Relaxed point defects in La2Zr2O7 (Fd-3m)

Each is one defect in a periodic cell, named by the atoms that it adds and removes. Nearby atoms may have rearranged, and its site needn't be the most stable one. Unless it was free, the lattice is the bulk crystal's, which may come from another functional.

One interstitial He atom (HeLa4O14Zr4), relaxed in r2SCAN with the lattice free:
23
Lattice="5.4375 -0.0328 -5.4375 -5.4047 -5.4047 0 0 5.4047 -5.4047" pbc="T T T"
O 4.075 4.007 -9.941
La -0.063 -2.664 -8.084
Zr 2.681 -0.004 -8.124
O 1.323 1.355 -7.219
O 1.794 -1.398 -6.818
O 4.075 0.883 -6.818
O -1.395 1.85 -6.752
O 0.828 4.072 -6.752
O -1.436 -1.291 -6.711
Zr 2.681 -2.703 -5.424
La -2.788 -2.634 -5.359
Zr 5.381 -0.004 -5.424
La -0.093 0.061 -5.359
He 2.528 0.15 -5.27
O -0.928 -4.05 -4.065
O 1.323 -1.799 -4.065
O -4.082 -0.828 -4.065
O -1.899 1.355 -4.065
O 1.226 1.452 -3.969
O -1.395 -1.332 -3.57
Zr -0.028 -2.699 -2.715
La -2.788 -5.343 -2.649
O -4.082 -4.049 -0.843
